Relaxed surfaces of Nb3AlC (Cmcm)

Miller indices refer to the conventional cell with roughly a = 3.3 Å, b = 10.9 Å, c = 8.6 Å. A slab's termination, or an adsorbate's site, needn't be the most stable one. Unless it was free, the lattice is the bulk crystal's, which may come from another functional.

A (010) slab (4 Al, 4 C and 12 Nb atoms), relaxed in RPBE:
20
Lattice="3.2613 0 0 0 8.6016 0 0 0 25.8563" pbc="T T F"
Al 0 6.451 7.361
Nb 1.631 4.698 8.802
Nb 1.631 8.205 8.802
Nb 0 2.15 9.77
C 0 4.308 10.153
C 0 8.594 10.153
Nb 0 6.451 10.659
Nb 1.631 0.382 11.578
Nb 1.631 3.918 11.578
Al 1.631 6.451 12.905
Al 0 2.15 12.952
Nb 0 4.683 14.279
Nb 0 8.219 14.279
Nb 1.631 2.15 15.197
C 1.631 0.007 15.704
C 1.631 4.293 15.704
Nb 1.631 6.451 16.086
Nb 0 0.397 17.055
Nb 0 3.904 17.055
Al 1.631 2.15 18.495

A (010) slab with CO added as an adsorbate (8 Al, 9 C, 24 Nb and 1 O atoms), relaxed in RPBE with the first 26 atoms held:
42
Lattice="6.5225 0 0 0 8.6016 0 0 0 25.8563" pbc="T T F"
Al 0 6.451 6.111
Al 3.261 6.451 6.111
Nb 1.631 4.698 7.552
Nb 4.892 4.698 7.552
Nb 1.631 8.205 7.552
Nb 4.892 8.205 7.552
Nb 0 2.15 8.52
Nb 3.261 2.15 8.52
C 0 4.308 8.903
C 3.261 4.308 8.903
C 0 8.594 8.903
C 3.261 8.594 8.903
Nb 0 6.451 9.409
Nb 3.261 6.451 9.409
Nb 1.631 0.382 10.328
Nb 4.892 0.382 10.328
Nb 1.631 3.918 10.328
Nb 4.892 3.918 10.328
Al 0 2.15 11.702
Al 3.261 2.15 11.702
Al 1.631 6.451 11.655
Al 4.892 6.451 11.655
Nb 0 4.683 13.029
Nb 3.261 4.683 13.029
Nb 0 8.219 13.029
Nb 3.261 8.219 13.029
Nb 4.919 2.149 13.949
Nb 1.597 2.157 13.944
C 1.611 0.011 14.456
C 4.899 0.003 14.478
C 1.633 4.313 14.466
C 4.885 4.301 14.457
Nb 4.839 6.439 14.913
Nb 1.665 6.462 14.921
Nb 3.239 0.515 15.795
Nb 3.257 3.803 15.807
Nb 6.502 0.059 15.93
Nb 6.522 4.192 15.868
C 0.079 6.39 16.371
Al 1.391 2.142 17.142
Al 5.1 2.174 17.142
O 5.771 7.076 17.182

A (010) slab with CO added as an adsorbate (8 Al, 9 C, 24 Nb and 1 O atoms), relaxed in RPBE with the first 26 atoms held:
42
Lattice="6.5225 0 0 0 8.6016 0 0 0 25.8563" pbc="T T F"
Al 0 6.451 6.111
Al 3.261 6.451 6.111
Nb 1.631 4.698 7.552
Nb 4.892 4.698 7.552
Nb 1.631 8.205 7.552
Nb 4.892 8.205 7.552
Nb 0 2.15 8.52
Nb 3.261 2.15 8.52
C 0 4.308 8.903
C 3.261 4.308 8.903
C 0 8.594 8.903
C 3.261 8.594 8.903
Nb 0 6.451 9.409
Nb 3.261 6.451 9.409
Nb 1.631 0.382 10.328
Nb 4.892 0.382 10.328
Nb 1.631 3.918 10.328
Nb 4.892 3.918 10.328
Al 0 2.15 11.702
Al 3.261 2.15 11.702
Al 1.631 6.451 11.655
Al 4.892 6.451 11.655
Nb 0 4.683 13.029
Nb 3.261 4.683 13.029
Nb 0 8.219 13.029
Nb 3.261 8.219 13.029
Nb 1.601 2.166 13.937
Nb 4.921 2.166 13.937
C 1.63 0.026 14.468
C 4.893 0.026 14.468
C 1.614 4.306 14.481
C 4.909 4.306 14.481
Nb 1.686 6.472 14.839
Nb 4.837 6.472 14.839
Nb 3.261 0.535 15.81
Nb 3.261 3.726 15.798
Nb 0 0.057 15.887
Nb 0 4.307 15.98
C 0 6.525 16.403
Al 1.366 2.134 17.146
Al 5.156 2.134 17.146
O 0 5.725 17.483

A (010) slab (8 Al, 8 C and 24 Nb atoms), relaxed in RPBE with the first 26 atoms held:
40
Lattice="6.5225 0 0 0 8.6016 0 0 0 25.8563" pbc="T T F"
Al 0 6.451 6.111
Al 3.261 6.451 6.111
Nb 1.631 4.698 7.552
Nb 4.892 4.698 7.552
Nb 1.631 8.205 7.552
Nb 4.892 8.205 7.552
Nb 0 2.15 8.52
Nb 3.261 2.15 8.52
C 0 4.308 8.903
C 3.261 4.308 8.903
C 0 8.594 8.903
C 3.261 8.594 8.903
Nb 0 6.451 9.409
Nb 3.261 6.451 9.409
Nb 1.631 0.382 10.328
Nb 4.892 0.382 10.328
Nb 1.631 3.918 10.328
Nb 4.892 3.918 10.328
Al 0 2.15 11.702
Al 3.261 2.15 11.702
Al 1.631 6.451 11.655
Al 4.892 6.451 11.655
Nb 0 4.683 13.029
Nb 3.261 4.683 13.029
Nb 0 8.219 13.029
Nb 3.261 8.219 13.029
Nb 1.631 2.15 13.937
Nb 4.891 2.15 13.937
C 1.631 0.007 14.453
C 4.892 0.007 14.453
C 1.631 4.291 14.453
C 4.892 4.291 14.453
Nb 1.629 6.45 14.835
Nb 4.893 6.45 14.835
Nb 0 0.388 15.803
Nb 3.261 0.39 15.803
Nb 0 3.907 15.803
Nb 3.261 3.906 15.803
Al 1.63 2.148 17.243
Al 4.892 2.148 17.243
